Relaxed structures: CdHf on amorphous SiO2

The learned potential PET-MAD made the oxide and the electrode by melting and quenching. DFT then relaxed the atoms toward forces of 0.1 eV/Å.

A periodic stack of oxide and electrode (Cd28Hf27O68Si34), relaxed in r2SCAN:
157
Lattice="10.5 0 0 0 10.5 0 0 0 27.1973" pbc="T T T"
O 6.611 7.231 0.192
O 5.062 5.084 0.444
Si 3.244 8.187 0.537
Si 4.924 3.523 0.838
O 6.439 2.954 0.95
O 9.109 3.648 0.964
Si 10.496 4.516 1.041
Si 5.61 6.427 1.161
O 6.928 9.704 1.174
O 1.321 3.63 1.341
O 4.347 7.401 1.428
O 2.508 9.233 1.51
Si 7.861 2.937 1.742
O 2.254 1.313 2.03
O 8.252 1.39 1.973
O 3.95 3.398 2.137
O 10.284 5.573 2.249
Si 2.401 2.896 2.296
Si 7.702 10.428 2.391
O 6.437 6.016 2.495
Si 2.285 10.327 2.659
O 8.934 9.463 2.762
O 7.551 3.685 3.154
O 0.91 9.986 3.405
O 6.71 0.102 3.654
Si 7.127 5.157 3.688
O 2.065 3.252 3.833
Si 10.07 6.052 3.776
Si 10.102 9.171 3.831
O 3.457 10.313 3.783
O 10.424 7.609 3.879
O 8.51 5.836 4.206
O 4.59 7.289 4.515
O 0.659 5.308 4.725
O 10.268 1.693 4.873
O 5.987 5.038 4.862
Si 1.871 4.292 5.047
Si 6.471 0.125 5.252
O 3.294 5.033 5.337
Si 4.672 5.857 5.328
O 9.608 9.66 5.298
Si 3.587 0.161 5.355
O 5.048 0.874 5.556
Si 9.37 0.672 5.841
O 6.261 9.068 5.753
O 2.305 0.965 5.891
Si 4.9 8.196 5.858
O 7.759 0.851 5.951
Si 0.931 1.819 6.075
O 3.686 9.23 6.17
O 1.406 3.352 6.296
O 4.917 6.763 6.763
O 10.369 1.062 7.117
Cd 0.199 5.77 7.902
Cd 7.981 5.891 8.472
Cd 9.721 8.652 8.514
Cd 3.469 9.714 8.938
Hf 5.03 6.297 9.042
Cd 5.898 3.506 9.066
Cd 6.909 8.573 9.448
Cd 8.507 2.522 9.535
Cd 2.245 6.782 9.469
Hf 3.158 3.892 10.059
Cd 6.074 0.878 10.297
Cd 0.771 1.669 10.322
Hf 0.14 4.416 10.66
Cd 9.762 7.098 10.942
Hf 1.24 9.302 10.934
Hf 8.837 10.277 11.116
Cd 7.642 5.016 11.187
Hf 4.551 8.463 11.287
Hf 3.329 0.862 11.652
Hf 4.829 5.623 12.144
Hf 1.951 6.368 12.386
Hf 8.514 2.545 12.536
Hf 5.092 2.882 12.452
Hf 7.383 7.738 12.542
Hf 2.146 3.53 12.88
Hf 5.774 10.354 13.1
Hf 0.502 0.868 13.2
Hf 10.004 5.062 13.522
Hf 2.622 9.067 13.515
Hf 10.338 8.3 13.557
Hf 7.098 5.079 14.164
Hf 8.45 10.471 14.242
Hf 5.16 7.502 14.39
Hf 3.297 1.371 14.778
Hf 4.211 4.487 14.99
Cd 6.409 2.214 15.077
Hf 1.555 6.61 15.35
Hf 9.454 2.501 15.383
Hf 8.303 7.681 15.516
Hf 0.524 10.126 15.87
Cd 1.564 3.633 15.988
Cd 5.864 9.982 16.016
Cd 3.189 8.94 16.382
Cd 9.523 5.157 16.618
Cd 6.48 5.519 16.986
Cd 3.753 6.326 17.385
Cd 8.427 10.457 17.359
Cd 4.661 2.979 17.483
Cd 10.381 7.771 17.67
Cd 7.678 2.896 17.879
Cd 2.818 0.687 17.991
Cd 0.15 1.824 17.984
Cd 6.836 8.124 18.226
Cd 5.835 0.729 18.895
Cd 4.255 8.799 19.224
O 10.303 7.5 20.123
O 0.652 2.1 20.712
O 0.125 4.856 20.92
O 1.397 9.838 21.074
Si 10.128 6.337 21.334
Si 0.337 8.591 21.279
Si 0.028 3.366 21.581
Si 1.304 0.894 21.662
O 8.989 3.016 21.829
O 9.469 9.259 21.831
O 8.634 6.24 21.97
O 2.63 1.637 22.271
O 0.617 7.288 22.29
O 6.433 2.872 22.483
O 3.473 6.952 22.599
O 6.28 7.396 22.711
O 8.083 0.676 22.781
Si 7.928 2.265 22.772
O 0.254 0.738 22.908
O 0.869 3.433 22.976
O 3.287 4.322 22.993
Si 9.422 10.323 23.038
Si 2.407 2.966 23.231
Si 7.582 6.532 23.18
Si 4.816 7.482 23.409
O 6.946 5.186 23.784
Si 3.23 5.766 23.75
Si 6.556 3.652 23.944
O 4.593 8.972 23.979
O 7.943 2.842 24.324
O 8.352 7.275 24.383
O 9.47 9.643 24.481
O 4.577 6.3 24.562
O 2.765 2.498 24.735
O 1.994 5.756 24.8
O 5.294 3.342 24.868
O 4.663 0.752 25.227
Si 9.323 8.232 25.244
Si 4.21 2.273 25.426
Si 4.868 9.671 25.408
O 0.256 7.555 25.459
O 6.395 9.375 25.838
Si 1.203 6.41 26.069
O 3.897 9.049 26.534
O 8.707 8.56 26.703
O 0.3 5.302 26.849
O 4.09 2.636 26.981
O 2.222 7.096 27.123
Si 7.156 8.723 27.105

A periodic stack of oxide and electrode (Cd28Hf27O68Si34), relaxed in r2SCAN:
157
Lattice="10.5 0 0 0 10.5 0 0 0 27.8408" pbc="T T T"
O 4.815 1.549 0.09
O 7.748 8.373 0.81
Si 9.156 7.572 0.868
Si 6.263 8.935 1.031
O 2.728 0.317 1.078
O 10.128 8.671 1.505
Si 5.382 1.372 1.589
O 9.41 6.216 1.75
O 6.151 10.453 1.683
O 5.661 7.81 2.002
O 6.018 2.795 2.148
O 0.568 0.368 2.276
O 1.553 6.048 2.333
O 3.749 4.423 2.425
Si 2.154 0.716 2.578
O 4.075 1.648 2.645
Si 10.1 9.701 2.728
Si 0.019 5.669 2.82
Si 4.638 3.196 2.999
O 10.463 4.062 3.028
Si 2.901 5.636 3.152
O 8.639 10.293 3.213
O 1.74 2.153 3.304
O 3.922 6.836 3.501
Si 5.435 7.399 3.52
O 2.722 10.098 3.645
Si 0.4 2.813 3.978
O 0.191 8.957 4.035
O 9.515 2.001 4.241
O 6.464 6.313 4.212
O 10.161 6.314 4.258
O 5.68 8.736 4.413
Si 8.555 0.73 4.563
O 4.844 3.445 4.554
O 2.352 5.177 4.575
O 7.012 1.134 4.969
Si 3.01 10.077 5.242
O 4.142 0.765 5.402
O 0.947 3.201 5.47
Si 0.097 9.367 5.594
Si 6.81 6.136 5.811
O 9.319 10.386 5.76
Si 1.827 4.484 5.92
Si 10.009 6.417 5.858
Si 5.681 0.992 5.967
Si 5.37 8.742 6.022
O 3.733 8.793 5.99
O 1.523 10.101 5.96
O 8.408 6.052 6.135
Si 4.822 3.729 6.157
O 5.949 4.884 6.386
O 10.283 7.957 6.358
O 3.281 4.085 6.633
O 0.69 5.503 6.558
O 6.108 7.413 6.601
O 5.971 10.074 6.726
O 5.473 2.374 6.813
Cd 9.423 1.193 8.63
Cd 5.714 6.324 9.038
Cd 2.341 9.726 9.067
Cd 9.782 8.634 9.206
Cd 1.376 2.416 9.562
Cd 7.126 0.364 9.961
Cd 3.466 4.374 9.986
Hf 6.152 3.219 10.442
Cd 4.821 9.128 10.544
Cd 2.582 7.192 10.635
Cd 8.415 5.369 10.79
Cd 7.427 8.027 10.833
Hf 0.435 0.064 11.068
Cd 0.916 4.671 11.203
Hf 3.416 1.129 11.362
Hf 9.104 2.44 11.404
Hf 5.295 6.079 11.777
Hf 10.31 7.417 11.951
Hf 6.233 1.069 12.609
Hf 4.204 3.565 12.786
Hf 8.688 9.827 12.822
Hf 7.203 4.123 13.023
Hf 2.267 9.256 12.959
Hf 1.341 2.175 13.227
Hf 2.275 6.273 13.496
Hf 5.241 8.679 13.64
Hf 10.088 4.677 13.807
Hf 7.807 7.07 13.87
Hf 9.028 1.901 14.393
Hf 3.947 0.84 14.518
Hf 5.082 5.856 14.694
Hf 0.022 8.287 14.771
Cd 6.134 2.6 15.257
Cd 2.721 3.927 15.365
Hf 7.128 10.216 15.355
Cd 1.32 0.278 15.546
Hf 3.056 8.251 15.675
Hf 8.079 4.877 16.056
Cd 0.833 6.001 16.323
Hf 0.142 2.965 16.533
Hf 6.142 7.648 16.591
Cd 9.604 0.026 16.984
Cd 9.005 7.621 17.238
Hf 5.043 4.196 17.291
Cd 4.634 10.137 17.358
Cd 2.739 1.726 17.606
Hf 7.765 2.47 17.774
Cd 3.978 6.713 18.287
Cd 7.246 10.065 18.444
Cd 2.202 4.421 18.459
Cd 9.789 4.84 18.608
Cd 7.019 5.658 18.764
Cd 5.209 1.941 19.208
Cd 10.498 1.935 19.195
O 9.095 8.799 20.395
Cd 7.797 2.88 20.593
O 1.496 8.056 20.958
Si 0.045 8.728 21.245
O 7.078 7.247 21.265
O 0.395 10.309 21.405
O 4.298 7.814 21.466
O 2.684 5.824 21.664
Si 8.243 8.297 21.735
Si 2.723 7.433 21.83
O 5.264 5.374 21.929
Si 5.626 6.968 21.982
O 0.987 2.157 22.325
Si 3.797 5.012 22.534
O 9.717 7.941 22.462
O 3.269 3.492 22.551
Si 0.501 0.674 22.744
O 7.481 9.245 22.839
Si 1.835 3.184 23.252
O 2.485 7.749 23.417
O 5.873 7.368 23.54
O 0.972 4.525 23.603
O 9.672 0.602 23.731
O 1.425 10.415 23.887
O 3.816 5.601 24.061
Si 6.761 8.576 24.156
O 2.132 2.463 24.66
Si 3.018 6.874 24.695
O 9.858 6.195 24.921
Si 0.134 10.445 24.926
O 5.747 9.538 24.983
Si 0.629 5.19 25.064
O 7.885 7.963 25.149
O 10.262 8.972 25.449
O 1.821 6.187 25.548
Si 9.386 7.594 25.627
O 3.849 7.827 25.694
Si 1.273 2.443 26.03
O 0.322 1.1 26.064
O 0.497 3.892 26.085
Si 4.628 9.18 26.124
O 3.55 10.375 26.391
O 2.37 2.222 27.189
O 9.483 7.212 27.187
O 5.431 8.926 27.501
Si 3.328 0.974 27.574
